Relaxed structures: Pmn21 Ag3PS4(010) on P42/nmc ZrO2(101)

1 cell of Ag3PS4(010) on 2 of ZrO2(101), with [001] along [10-1]; the film is strained by −2.5% and −4.8% in the plane and +4.3% along its normal. The learned potential PET-MAD placed the film on the substrate, for up to three pairs of terminations. DFT then relaxed up to 6 Å on each side of the interface, with the rest of the substrate held and the rest of the film rigid, and the same atoms of each slab alone.

The interface (24 Ag, 56 O, 8 P, 32 S and 28 Zr atoms), relaxed in r2SCAN+rVV10:
148
Lattice="0 6.3232 0 -7.1917 0 0 0 0 61.44" pbc="T T F"
O -5.413 5.756 6.741
O -1.818 5.756 6.741
O -7.19 2.259 6.957
O -3.594 2.259 6.957
Zr -5.399 1.315 7.57
Zr -1.803 1.315 7.57
Zr -7.173 4.576 7.687
Zr -3.577 4.576 7.687
O -5.387 3.701 8.259
O -1.791 3.701 8.259
O -3.604 0.112 8.518
O -0.009 0.112 8.518
O -5.399 1.537 9.655
O -1.803 1.537 9.655
O -7.187 4.298 9.922
O -3.591 4.298 9.922
Zr -5.392 3.415 10.515
Zr -1.796 3.415 10.515
Zr -7.19 0.289 10.569
Zr -3.594 0.289 10.569
O -5.393 5.743 11.142
O -1.797 5.743 11.142
O -3.597 2.171 11.421
O -0.001 2.171 11.421
O -5.394 3.611 12.605
O -1.798 3.611 12.605
O -3.596 0.022 12.899
O 0 0.022 12.899
Zr -3.596 2.328 13.492
Zr 0 2.328 13.492
Zr -5.394 5.489 13.492
Zr -1.798 5.489 13.492
O -5.394 1.471 14.084
O -1.798 1.471 14.084
O -3.596 4.206 14.378
O 0 4.206 14.378
O -5.394 5.655 15.562
O -1.798 5.655 15.562
O -3.596 2.067 15.857
O 0 2.067 15.857
Zr -5.394 1.211 16.449
Zr -1.798 1.211 16.449
Zr -3.596 4.372 16.449
Zr 0 4.372 16.449
O -5.394 3.516 17.041
O -1.798 3.516 17.041
O -3.596 6.251 17.336
O 0 6.251 17.336
O -5.394 1.377 18.52
O -1.798 1.377 18.52
O -3.596 4.112 18.815
O 0 4.112 18.815
Zr -3.596 0.094 19.407
Zr 0 0.094 19.407
Zr -5.394 3.256 19.407
Zr -1.798 3.256 19.407
O -5.394 5.561 19.999
O -1.798 5.561 19.999
O -3.596 1.973 20.294
O 0 1.973 20.294
O -5.409 3.419 21.468
O -1.76 3.422 21.472
O -7.19 6.178 21.774
O -3.607 6.16 21.768
Zr -1.8 5.306 22.338
Zr -3.617 2.105 22.372
Zr -0.032 2.155 22.367
Zr -5.397 5.29 22.359
O -5.421 1.318 23.004
O -1.819 1.289 22.968
O -3.586 3.968 23.215
O -7.161 4.061 23.25
O -5.238 5.516 24.401
O -1.855 5.47 24.375
O -0.054 1.897 24.705
O -3.613 1.797 24.816
Zr -5.513 1.03 25.303
Zr -3.596 4.188 25.275
Zr -0.026 4.204 25.296
Zr -1.824 0.951 25.37
O -5.424 3.36 25.908
O -1.794 3.355 25.956
O -7.16 6.067 26.068
O -3.421 5.902 26.373
S -5.386 1.167 28.097
S -1.645 1.119 28.156
Ag -2.055 4.944 28.253
Ag -5.059 5.05 28.389
P -7.113 1.752 29.076
S -7.14 3.807 29.101
Ag -3.526 1.597 29.727
S -3.523 4.108 30.183
S -7.077 0.859 30.927
Ag -7.122 4.561 31.51
S -3.511 0.7 32.029
P -3.523 4.981 32.024
Ag -1.354 1.94 32.681
Ag -5.656 1.956 32.719
S -5.164 4.39 33.1
S -1.89 4.366 33.091
S -5.483 1.211 35.203
S -1.567 1.231 35.194
Ag -5.006 5.083 35.582
Ag -2.039 5.134 35.56
P -7.12 1.818 36.286
S -7.139 3.86 36.369
Ag -3.509 1.497 36.723
S -3.505 4.064 37.324
S -7.096 0.905 38.122
Ag -7.111 4.668 38.726
S -3.535 0.692 39.079
P -3.525 4.974 39.161
Ag -1.409 1.92 39.865
Ag -5.629 1.969 39.883
S -1.89 4.366 40.244
S -5.164 4.39 40.253
S -1.567 1.231 42.347
S -5.483 1.211 42.356
Ag -5.006 5.083 42.735
Ag -2.039 5.134 42.713
P -7.12 1.818 43.438
S -7.139 3.86 43.522
Ag -3.509 1.497 43.876
S -3.505 4.064 44.477
S -7.096 0.905 45.275
Ag -7.111 4.668 45.879
S -3.535 0.692 46.232
P -3.525 4.974 46.313
Ag -1.409 1.92 47.018
Ag -5.629 1.969 47.036
S -5.164 4.39 47.405
S -1.89 4.366 47.397
S -5.483 1.211 49.509
S -1.567 1.231 49.499
Ag -4.96 5.088 49.95
Ag -2.07 5.101 49.92
P -7.12 1.825 50.557
S -7.116 3.867 50.679
Ag -3.525 1.42 51.132
S -3.502 4.075 51.76
S -7.122 0.856 52.378
Ag -7.119 4.662 53.088
S -3.524 0.704 53.556
P -3.521 4.981 53.64
Ag -5.576 2.243 53.691
Ag -1.479 2.245 53.687
S -5.167 4.418 54.72
S -1.877 4.42 54.724

The strained slab of Pmn21 Ag3PS4(010) alone (24 Ag, 8 P and 32 S atoms), relaxed in r2SCAN+rVV10:
64
Lattice="0 6.3232 0 -7.1917 0 0 0 0 40.32" pbc="T T F"
S -5.478 1.302 6.743
S -1.591 1.294 6.75
P -7.129 1.847 7.829
Ag -5.087 5.435 7.759
Ag -1.995 5.429 7.763
S -7.135 3.902 7.924
Ag -3.535 1.525 8.359
S -3.546 4.029 9.088
S -7.114 0.938 9.709
Ag -7.136 4.618 10.35
S -3.533 0.724 10.774
P -3.539 5.006 10.9
Ag -1.382 1.941 11.528
Ag -5.674 1.955 11.555
S -5.178 4.416 11.961
S -1.904 4.392 11.952
S -5.498 1.237 14.064
S -1.581 1.257 14.055
Ag -5.021 5.109 14.443
Ag -2.054 5.16 14.421
P -7.134 1.844 15.146
S -7.154 3.885 15.23
Ag -3.524 1.522 15.584
S -3.519 4.089 16.185
S -7.11 0.931 16.983
Ag -7.125 4.693 17.587
S -3.55 0.718 17.94
P -3.54 5 18.021
Ag -1.423 1.946 18.726
Ag -5.644 1.995 18.744
S -5.178 4.416 19.113
S -1.904 4.392 19.105
S -5.498 1.237 21.217
S -1.581 1.257 21.207
Ag -5.021 5.109 21.596
Ag -2.054 5.16 21.574
P -7.134 1.844 22.299
S -7.154 3.885 22.383
Ag -3.524 1.522 22.737
S -3.519 4.089 23.337
S -7.11 0.931 24.136
Ag -7.125 4.693 24.74
S -3.55 0.718 25.093
P -3.54 5 25.174
Ag -1.423 1.946 25.879
Ag -5.644 1.995 25.897
S -5.178 4.416 26.266
S -1.904 4.392 26.257
S -5.498 1.237 28.369
S -1.581 1.257 28.36
Ag -4.975 5.114 28.811
Ag -2.085 5.127 28.78
P -7.134 1.851 29.417
S -7.13 3.892 29.54
Ag -3.539 1.446 29.992
S -3.517 4.101 30.621
S -7.137 0.882 31.239
Ag -7.133 4.688 31.949
S -3.539 0.73 32.416
Ag -1.493 2.271 32.548
P -3.535 5.007 32.501
Ag -5.591 2.268 32.551
S -5.182 4.444 33.581
S -1.891 4.446 33.585
